Relaxed structures: amorphous Fe56B34C10

A learned potential made each cell by melting and quenching, and DFT then relaxed it at 0 K.

A cell of the glass, with its volume free (34 B, 10 C and 56 Fe atoms), relaxed in r2SCAN:
100
Lattice="9.6109 0 0 0 9.6109 0 0 0 9.6109" pbc="T T T"
C 5.975 6.398 0.013
B 4.464 0.036 0.204
Fe 3.997 6.264 0.294
Fe 7.595 7.453 0.377
C 1.773 3.376 0.69
Fe 2.395 1.442 0.858
Fe 7.728 2.447 0.884
Fe 0.152 4.486 1.006
B 0.093 6.932 1.012
Fe 3.893 3.519 1.086
B 6.024 3.556 1.201
Fe 5.303 8.222 1.338
Fe 5.199 1.464 1.474
B 3.199 7.871 1.61
Fe 1.205 8.614 1.611
Fe 7.35 0.12 1.795
Fe 0.067 1.094 1.787
Fe 2.035 6.07 1.843
B 7.458 4.233 1.906
Fe 5.919 5.725 1.861
C 3.904 5.246 2.021
B 8.805 8.094 2.083
Fe 8.341 6.002 2.417
B 7.052 7.72 2.53
B 3.469 2.048 2.596
Fe 1.771 3.443 2.708
B 1.863 1.216 2.819
Fe 3.485 9.547 2.883
Fe 6.656 2.659 3.028
B 0.537 5.189 3.097
B 2.325 7.761 3.147
Fe 8.936 3.497 3.183
Fe 4.203 6.761 3.22
B 8.346 1.439 3.289
Fe 4.202 3.872 3.382
B 7.177 4.678 3.613
B 0.483 1.878 3.683
C 6.953 0.861 3.794
Fe 0.363 7.334 3.775
Fe 5.667 8.89 3.817
Fe 8.213 8.927 3.991
Fe 2.145 5.763 4.416
Fe 1.155 9.597 4.374
B 5.828 3.745 4.526
Fe 6.773 6.691 4.451
Fe 2.851 1.884 4.55
Fe 5.357 1.597 4.715
B 2.74 3.846 4.709
C 3.958 0.255 4.762
Fe 8.863 5.305 4.903
Fe 2.99 8.075 5.01
B 4.907 7.395 5.146
Fe 0.739 3.224 5.256
B 6.998 4.702 5.355
B 8.507 7.284 5.415
Fe 8.014 1.523 5.486
B 4.233 3.329 5.51
Fe 4.791 5.387 5.452
B 9.376 8.738 5.736
C 0.821 5.048 5.872
B 2.935 0.428 6.008
B 1.404 1.371 6.164
B 8.219 3.565 6.183
Fe 6.134 3.267 6.437
Fe 0.657 6.765 6.423
Fe 7.276 8.774 6.422
Fe 4.939 9.153 6.363
Fe 2.476 4.593 6.596
B 5.756 7.099 6.607
B 6.338 1.208 6.759
Fe 1.456 8.92 6.769
B 9.457 2.311 6.867
Fe 4.245 1.842 7.052
Fe 3.513 6.851 7.102
B 1.486 2.816 7.243
B 4.382 3.977 7.276
Fe 7.894 6.57 7.453
B 7.339 4.421 7.565
Fe 9.549 4.426 7.632
Fe 9.08 0.349 7.732
Fe 5.597 5.525 7.929
C 1.772 7.43 7.875
Fe 7.809 2.43 8.05
B 4.128 0.09 8.143
Fe 2.208 1.006 8.088
C 3.637 5.077 8.245
C 7.92 8.433 8.29
Fe 5.403 8.008 8.507
Fe 2.792 3.348 8.667
Fe 0.185 7.889 8.815
Fe 5.63 3.056 8.884
Fe 1.735 5.767 8.869
Fe 6.715 0.348 9.006
Fe 0.454 2.486 9.096
B 4.099 1.631 9.155
B 9.163 5.95 9.188
Fe 2.769 8.399 9.227
B 0.652 0.307 9.526
C 8.741 1.069 9.589
Fe 7.398 4.903 9.55

A cell of the glass, with its volume free (34 B, 10 C and 56 Fe atoms), relaxed in r2SCAN:
100
Lattice="9.5804 0 0 0 9.5804 0 0 0 9.5804" pbc="T T T"
Fe 1.265 6.081 0.025
Fe 9.517 8.422 0.014
Fe 3.291 4.309 0.083
Fe 3.611 6.74 0.149
Fe 6.956 2.587 0.311
B 7.532 7.969 0.302
Fe 3.672 2.017 0.546
Fe 5.918 0.05 0.78
B 5.076 3.585 0.967
Fe 5.863 7.078 1.049
Fe 1.629 0.732 1.149
B 1.897 7.767 1.174
B 9.122 0.412 1.415
Fe 9.272 2.454 1.369
B 4.603 5.359 1.417
Fe 8.54 6.396 1.389
B 2.016 2.972 1.531
C 4.404 0.726 1.66
B 7.627 1.21 1.993
C 8.432 4.268 1.971
Fe 3.906 8.451 1.994
Fe 0.788 4.592 2.113
Fe 6.477 4.672 2.123
B 0.834 6.635 2.183
Fe 7.762 8.685 2.172
Fe 5.625 2.078 2.325
Fe 2.836 6.185 2.347
Fe 3.612 3.838 2.598
Fe 0.644 8.573 2.606
B 6.99 6.688 2.747
B 5.845 8.113 2.846
C 1.624 0.585 3.121
Fe 3.395 1.234 3.092
B 8.811 7.177 3.297
Fe 7.724 2.923 3.407
Fe 1.433 2.553 3.523
Fe 4.957 6.106 3.58
Fe 9.255 0.992 3.656
Fe 8.349 5.308 3.732
Fe 6.795 0.541 3.933
B 0.446 4.23 4.143
B 8.642 8.667 4.14
C 4.969 1.228 4.203
B 3.184 5.15 4.173
B 6.482 4.693 4.298
Fe 1.3 6.053 4.3
Fe 4.617 8.849 4.36
Fe 5.039 3.197 4.466
Fe 6.849 7.574 4.544
B 3.234 7.12 4.561
Fe 2.063 8.989 4.568
B 9.372 2.901 5.006
C 0.191 9.12 5.181
B 8.052 1.757 5.378
Fe 2.091 3.773 5.533
B 7.387 5.776 5.495
B 4.907 7.117 5.529
Fe 9.109 7.127 5.497
Fe 3.342 1.336 5.567
B 9.148 4.975 5.66
Fe 7.44 3.623 5.858
B 1.87 7.181 5.945
Fe 0.796 1.335 5.979
Fe 8.034 9.375 6.029
Fe 5.738 1.143 6.169
Fe 3.346 5.829 6.154
B 5.839 8.555 6.189
B 4.361 2.955 6.37
Fe 5.543 4.924 6.362
Fe 3.513 8.425 6.513
B 7.12 7.374 6.585
Fe 0.891 8.612 6.992
Fe 0.067 3.442 7.17
Fe 0.719 5.866 7.2
B 2.358 0.477 7.338
Fe 7.799 5.651 7.433
B 3.82 4.144 7.454
Fe 7.82 1.75 7.603
B 8.646 7.728 7.577
Fe 2.693 2.482 7.672
B 2.093 4.5 7.754
B 2.497 6.898 7.757
Fe 5.254 7.193 7.832
B 7.051 3.839 7.907
C 8.81 9.391 7.944
Fe 5.327 2.745 8.139
B 3.933 5.667 8.11
Fe 4.446 0.303 8.232
Fe 6.896 8.975 8.151
Fe 0.554 1.111 8.562
C 6.218 1.119 8.628
C 2.589 0.976 8.904
B 8.948 6.511 8.874
Fe 2.462 8.607 8.947
C 8.929 2.625 9.005
Fe 5.722 5.001 9.133
Fe 1.132 3.474 9.323
B 7.198 6.328 9.266
C 4.642 8.322 9.424
Fe 8.452 4.515 9.54

A cell of the glass, with its volume free (34 B, 10 C and 56 Fe atoms), relaxed in r2SCAN:
100
Lattice="9.6167 0 0 0 9.6167 0 0 0 9.6167" pbc="T T T"
B 8.996 4.73 0.209
Fe 2.374 7.911 0.229
B 1.036 3.969 0.251
Fe 8.196 0.981 0.431
Fe 3.134 4.434 0.445
Fe 5.96 9.413 0.381
B 5.917 1.902 0.581
Fe 4.55 6.655 0.661
B 6.594 7.478 0.926
Fe 1.169 1.531 1.141
C 0.88 7.115 1.265
Fe 5.716 3.822 1.539
B 7.77 4.677 1.6
Fe 0.286 9.001 1.701
Fe 9.2 3.142 1.806
B 1.821 3.385 1.773
C 3.462 7.78 1.843
Fe 2.909 0.062 1.909
C 4.38 5.14 1.866
Fe 8.651 6.758 1.935
Fe 1.374 5.368 2.071
Fe 4.638 1.619 2.315
Fe 7.534 8.925 2.309
B 8.949 1.075 2.421
Fe 6.209 6.043 2.391
Fe 6.923 1.726 2.557
Fe 5.177 8.303 2.566
B 2.529 2.091 2.668
B 9.103 4.966 2.759
Fe 3.489 3.813 2.901
Fe 1.746 7.693 2.946
Fe 3.663 6.33 3.278
B 8.658 2.314 3.605
B 5.491 3.257 3.627
Fe 7.432 4.041 3.564
B 9.082 8.094 3.626
B 3.992 0.189 3.731
Fe 0.973 1.342 3.817
C 2.359 9.543 3.769
Fe 0.715 3.774 3.883
B 6.128 9.586 3.921
C 5.404 6.752 4.081
Fe 0.309 6.164 4.25
Fe 7.129 7.64 4.342
Fe 8.188 0.403 4.429
B 6.43 5.567 4.421
B 2.684 2.714 4.495
B 4.226 3.699 4.789
Fe 5.233 1.525 4.944
B 2.364 6.982 4.925
Fe 0.945 8.755 4.999
Fe 2.482 4.869 5.107
Fe 4.452 8.276 5.066
B 8.93 7.551 5.384
Fe 8.704 2.895 5.494
Fe 2.854 0.654 5.564
Fe 8.149 5.403 5.71
B 9.571 0.935 5.811
Fe 6.077 3.9 5.833
B 0.526 4.589 5.883
Fe 1.355 2.614 6.133
B 4.212 4.939 6.106
Fe 5.701 6.497 6.092
C 2.442 8.077 6.05
Fe 6.406 9.227 6.175
B 7.701 1.222 6.324
B 7.542 7.321 6.412
Fe 3.799 2.826 6.645
Fe 0.905 6.654 6.619
B 4.55 0.851 6.854
B 1.13 0.627 7.014
Fe 3.442 6.734 7.024
Fe 8.846 8.815 7.014
B 7.572 2.952 7.118
C 4.89 8.025 7.124
B 6.785 5.443 7.428
Fe 2.242 4.577 7.64
Fe 2.907 9.168 7.66
Fe 9.011 1.574 7.808
Fe 9.443 4.051 7.764
Fe 6.24 1.597 7.896
B 6.355 3.784 7.97
Fe 8.588 6.305 8.006
B 5.197 9.298 8.031
Fe 4.77 5.025 8.124
Fe 6.417 7.58 8.261
C 0.374 7.706 8.318
B 7.399 9.582 8.278
Fe 1.838 2.208 8.504
C 3.626 3.223 8.624
B 3.037 6.144 8.912
Fe 0.727 9.49 8.869
Fe 4.097 1.203 9.111
B 5.151 3.109 9.103
Fe 0.947 6.048 9.307
B 9.554 2.631 9.429
Fe 7.517 3.201 9.546
Fe 6.966 5.58 9.548
Fe 8.367 8.17 9.545
C 2.387 0.398 9.608

A cell of the glass, with its volume free (34 B, 10 C and 56 Fe atoms), relaxed in r2SCAN:
100
Lattice="9.6323 0 0 0 9.6323 0 0 0 9.6323" pbc="T T T"
Fe 4.986 8.517 0.125
B 0.459 2.161 0.274
Fe 4.387 6.278 0.34
B 3.379 3.053 0.372
Fe 4.574 1.412 0.501
C 6.508 1.994 0.468
Fe 7.316 7.279 0.723
Fe 5.222 3.953 0.981
B 8.778 8.78 1.045
Fe 2.714 9.469 1.058
Fe 6.828 0.166 1.202
B 0.809 5.53 1.172
B 0.866 8.57 1.24
B 7.396 4.774 1.274
Fe 2.215 7.072 1.33
B 0.618 3.694 1.371
B 6.06 5.784 1.489
Fe 2.743 4.673 1.629
Fe 8.068 2.765 1.67
Fe 1.98 2.188 1.776
Fe 0.108 0.784 2.012
B 3.893 2.771 2.034
B 4.877 9.518 2.018
Fe 9.312 7.254 2.35
B 4.578 5.513 2.363
B 7.51 6.152 2.445
Fe 5.836 2.045 2.454
Fe 9.103 4.81 2.637
B 3.654 8.382 2.601
B 8.024 9.081 2.632
Fe 5.564 7.438 2.659
B 1.311 5.957 2.845
B 0.266 2.799 2.96
Fe 6.524 4.448 3.273
Fe 1.641 8.508 3.342
Fe 3.623 1.076 3.39
C 7.438 2.819 3.493
Fe 4.104 3.971 3.71
Fe 3.204 6.488 3.656
Fe 6.222 9.622 3.686
Fe 8.379 1.249 4.04
Fe 1.595 4.13 3.977
Fe 1.244 1.571 4.402
Fe 8.507 8.442 4.441
Fe 7.907 6.061 4.455
B 6.429 7.765 4.557
Fe 6.139 2.353 4.815
B 2.944 2.738 4.82
Fe 0.582 6.416 4.761
Fe 4.241 8.543 4.78
Fe 8.853 3.653 4.865
C 5.533 4.211 4.982
B 2.345 9.489 5.039
C 5.174 0.643 5.232
B 0.698 8.974 5.171
Fe 5.419 6.092 5.327
C 3.786 6.876 5.648
B 0.714 4.702 5.882
Fe 2.762 5.237 5.946
B 8.96 0.351 5.98
Fe 3.481 1.159 6.027
B 7.215 7.234 6.004
Fe 6.81 9.371 6.039
B 0.009 1.946 6.138
Fe 2.191 7.708 6.072
Fe 4.384 3.424 6.419
Fe 6.731 4.309 6.468
B 5.478 1.432 6.621
Fe 1.828 2.997 6.555
Fe 7.603 2.009 6.736
Fe 9.34 8.102 6.835
Fe 1.35 0.369 6.892
Fe 8.547 5.808 6.959
C 6.39 6.172 7.013
B 0.965 6.282 6.96
Fe 9.347 3.616 7.369
Fe 4.528 7.051 7.563
B 8.266 0.116 7.662
C 3.076 4.313 7.651
C 5.43 8.637 7.842
B 4.419 1.454 7.951
Fe 7.085 7.75 7.99
B 1.531 8.021 8.019
B 0.61 1.998 8.128
B 7.612 3.719 8.217
C 0.499 5.314 8.185
Fe 6.253 0.537 8.399
Fe 5.785 2.969 8.488
Fe 2.33 6.069 8.571
Fe 2.575 1.505 8.706
C 2.264 9.255 8.721
Fe 6.517 5.415 8.899
B 3.811 4.469 9.008
Fe 0.396 0.037 9.139
Fe 8.232 1.888 9.093
Fe 1.633 3.735 9.063
B 3.042 7.904 9.109
B 8.003 9.115 9.222
Fe 0.014 7.056 9.348
Fe 8.924 4.632 9.631
